Relaxed structures from a DFT study of one Ti atom on free-standing graphene with a single C vacancy whose 3 rim atoms are replaced by N

They can include metastable forms and reference structures, such as a clean host or a free molecule. Learned potentials proposed many of the starting structures, and made any amorphous part.

A slab (C68N3Ti), relaxed in r2SCAN+rVV10:
72
Lattice="14.7285 0 0 -7.3642 12.7552 0 0 0 14" pbc="T T F"
C -1.231 6.38 6.149
C 1.229 6.38 6.149
C -1.229 7.794 6.122
C 1.227 7.794 6.122
C -2.456 8.501 6.146
C -0.001 8.504 6.113
C 2.453 8.5 6.147
C -0.001 9.922 6.12
C -1.226 10.631 6.144
C 1.223 10.631 6.145
C 4.916 0.003 6.234
C 7.363 0.004 6.168
C 9.81 0.003 6.234
C 7.363 1.42 6.195
C 6.131 2.127 6.218
C 8.594 2.127 6.217
C 6.135 3.543 6.22
C 8.591 3.543 6.219
C 4.907 4.248 6.22
C 9.819 4.248 6.219
C 2.46 4.257 6.24
C 7.363 4.252 6.213
C 12.266 4.257 6.238
C -2.458 5.67 6.173
C -0.001 5.674 6.179
C 2.456 5.671 6.174
C 4.91 5.668 6.198
C 7.363 5.67 6.22
C 9.816 5.668 6.198
C 3.683 6.376 6.172
C 6.139 6.381 6.22
C 8.587 6.381 6.219
C 11.042 6.376 6.171
C -3.684 7.792 6.172
C 3.681 7.792 6.173
C 4.906 8.496 6.237
C 9.819 8.496 6.235
C -2.451 9.918 6.173
C 2.449 9.918 6.175
C -1.226 12.048 6.169
C 1.224 12.048 6.169
C 4.9 1.418 6.262
C 9.826 1.418 6.26
C 3.662 2.116 6.334
C 11.065 2.115 6.332
C 3.677 3.536 6.265
C 11.049 3.536 6.262
C -1.233 3.562 6.322
C 1.231 3.564 6.323
C -0.001 4.269 6.279
C 6.14 7.802 6.263
C 8.586 7.802 6.262
C 7.362 8.526 6.333
C -4.896 9.908 6.316
C 4.893 9.907 6.32
C -3.669 10.621 6.271
C 3.666 10.62 6.276
C -3.665 12.041 6.315
C 3.662 12.041 6.318
C 2.423 1.401 6.487
C 12.302 1.4 6.486
C -1.212 2.171 6.52
C 1.211 2.171 6.521
C 7.362 9.955 6.485
C -6.091 10.622 6.514
C 6.088 10.62 6.519
C -4.88 12.719 6.515
C 4.877 12.719 6.519
N 0 1.578 6.786
N -5.999 11.967 6.775
N 5.996 11.966 6.786
Ti 0 -0.001 7.887

A slab (C68N3Ti), relaxed in r2SCAN+rVV10:
72
Lattice="14.7285 0 0 -7.3642 12.7552 0 0 0 14" pbc="T T F"
C -1.231 6.385 6.149
C 1.229 6.384 6.147
C -1.23 7.799 6.127
C 1.226 7.799 6.126
C -0.002 8.509 6.118
C -0.002 9.927 6.124
C -1.226 10.637 6.146
C 1.222 10.637 6.149
C 4.918 0.01 6.23
C 7.363 0.011 6.168
C 9.807 0.01 6.236
C 7.363 1.427 6.196
C 6.132 2.136 6.218
C 8.594 2.135 6.22
C 6.136 3.552 6.223
C 8.591 3.551 6.225
C -2.462 4.262 6.234
C 2.46 4.263 6.23
C 4.909 4.257 6.221
C 7.363 4.261 6.22
C 9.818 4.256 6.225
C -2.458 5.676 6.176
C -0.001 5.678 6.171
C 2.456 5.677 6.173
C 4.911 5.677 6.205
C 7.363 5.679 6.232
C 9.816 5.676 6.208
C -3.687 6.384 6.181
C 3.683 6.384 6.177
C 6.139 6.39 6.232
C 8.586 6.391 6.233
C -3.684 7.8 6.182
C 3.68 7.799 6.181
C -4.91 8.506 6.248
C -2.456 8.507 6.153
C 2.452 8.506 6.154
C -2.45 9.924 6.177
C 2.447 9.923 6.182
C -1.226 12.055 6.168
C 1.222 12.054 6.171
C 4.902 1.426 6.258
C 9.825 1.424 6.263
C 3.665 2.124 6.326
C 11.063 2.122 6.331
C 3.679 3.544 6.258
C 11.049 3.543 6.262
C -1.232 3.563 6.301
C 1.232 3.567 6.296
C -0.001 4.271 6.256
C 6.14 7.812 6.28
C 8.585 7.812 6.278
C 4.905 8.504 6.251
C -4.896 9.918 6.32
C 4.89 9.915 6.33
C -3.668 10.629 6.272
C 3.663 10.627 6.282
C -3.66 12.047 6.309
C 3.657 12.046 6.322
C 7.362 8.537 6.351
C 2.427 1.409 6.471
C 12.3 1.405 6.479
C -1.211 2.168 6.484
C 1.212 2.171 6.479
C 7.36 9.968 6.499
C -6.092 10.638 6.515
C 6.086 10.633 6.528
C -4.876 12.726 6.506
C 4.871 12.723 6.523
N 0.004 1.565 6.712
N -5.994 11.984 6.763
N 5.989 11.977 6.79
Ti 0.003 0.03 7.882

A slab (C68N3Ti, net moment 3 μB), relaxed in r2SCAN+rVV10:
72
Lattice="14.7285 0 0 -7.3642 12.7552 0 0 0 14" pbc="T T F"
C -1.231 6.38 6.142
C 1.229 6.379 6.142
C -1.229 7.795 6.117
C 1.227 7.794 6.117
C -2.456 8.501 6.141
C -0.001 8.504 6.109
C 2.454 8.5 6.14
C -0.001 9.922 6.116
C -1.226 10.631 6.141
C 1.223 10.631 6.139
C 4.915 0.003 6.229
C 7.362 0.003 6.164
C 9.811 0.003 6.226
C 7.363 1.42 6.19
C 6.131 2.128 6.213
C 8.594 2.128 6.212
C 6.135 3.543 6.214
C 8.59 3.543 6.213
C 4.907 4.248 6.213
C 9.818 4.248 6.212
C 2.459 4.256 6.231
C 7.363 4.252 6.206
C 12.267 4.257 6.229
C -2.458 5.671 6.166
C -0.001 5.674 6.171
C 2.456 5.67 6.167
C 4.91 5.668 6.19
C 7.363 5.67 6.213
C 9.816 5.668 6.19
C 3.684 6.376 6.165
C 6.139 6.381 6.212
C 8.587 6.381 6.212
C 11.042 6.377 6.165
C -3.683 7.792 6.165
C 3.681 7.792 6.164
C 4.907 8.497 6.227
C 9.818 8.497 6.228
C -2.452 9.918 6.17
C 2.45 9.918 6.167
C -1.226 12.048 6.166
C 1.224 12.048 6.164
C 4.899 1.418 6.258
C 9.826 1.418 6.254
C 3.662 2.116 6.33
C 11.063 2.116 6.326
C 3.677 3.536 6.259
C 11.049 3.536 6.255
C -1.232 3.562 6.308
C 1.23 3.562 6.31
C -0.001 4.268 6.267
C 6.14 7.802 6.255
C 8.585 7.802 6.255
C 7.363 8.525 6.327
C -4.896 9.908 6.308
C 4.894 9.908 6.304
C -3.669 10.621 6.267
C 3.667 10.621 6.261
C -3.665 12.041 6.309
C 3.663 12.041 6.303
C 2.424 1.4 6.485
C 12.303 1.4 6.48
C -1.211 2.168 6.506
C 1.209 2.169 6.508
C 7.363 9.956 6.481
C -6.092 10.623 6.508
C 6.09 10.623 6.503
C -4.882 12.719 6.51
C 4.88 12.719 6.503
N -0.001 1.574 6.774
N -6 11.967 6.777
N 5.999 11.968 6.769
Ti 7.361 12.753 7.891

A slab (C68N3, net moment 1 μB), relaxed in r2SCAN+rVV10:
71
Lattice="14.7285 0 0 -7.3642 12.7552 0 0 0 14" pbc="T T F"
N -0.008 1.503 6.822
C 2.407 1.395 6.943
C -1.172 2.144 6.941
C 1.163 2.14 6.918
C 4.911 0.002 6.971
C 7.363 0.007 6.97
C 9.816 0.004 6.976
C 4.894 1.418 6.977
C 7.362 1.423 6.982
C 9.83 1.419 6.991
C 12.315 1.399 6.995
C 3.64 2.109 6.97
C 6.125 2.129 6.986
C 8.598 2.13 6.992
C 11.081 2.112 6.996
C 3.668 3.54 6.988
C 6.131 3.549 7
C 8.592 3.549 7.005
C 11.056 3.542 7.002
C -1.224 3.565 6.997
C 1.219 3.562 6.985
C -2.454 4.261 7.013
C -0.002 4.271 6.992
C 2.45 4.259 7
C 4.899 4.253 7.002
C 7.361 4.26 7.011
C 9.824 4.254 7.009
C -2.456 5.677 7.015
C -0.001 5.686 7.001
C 2.453 5.676 7.008
C 4.907 5.677 7.016
C 7.362 5.681 7.026
C 9.818 5.677 7.019
C -3.683 6.384 7.016
C -1.228 6.387 7.006
C 1.227 6.387 7.002
C 3.68 6.385 7.011
C 6.136 6.396 7.029
C 8.588 6.396 7.029
C -3.681 7.8 7.013
C -1.227 7.801 6.996
C 1.226 7.801 6.993
C 3.68 7.801 7.007
C 6.138 7.819 7.042
C 8.589 7.819 7.039
C -4.905 8.511 7.027
C -2.452 8.507 6.998
C 0 8.51 6.985
C 2.451 8.508 6.994
C 4.905 8.513 7.023
C -4.892 9.924 7.023
C -2.443 9.92 6.987
C 0 9.926 6.972
C 2.444 9.922 6.988
C 4.894 9.928 7.03
C -3.669 10.628 6.997
C -1.224 10.634 6.972
C 1.224 10.635 6.971
C 3.669 10.63 7.007
N -6.067 12.015 7.038
C -3.669 12.039 6.982
C 3.669 12.042 6.997
C -1.225 12.052 6.969
C 1.225 12.053 6.967
C -4.928 12.701 6.986
C 7.363 8.56 7.059
C 7.364 9.984 7.092
C -6.093 10.684 7.054
C 6.096 10.688 7.101
C 4.925 12.707 7.055
N 6.061 12.022 7.178
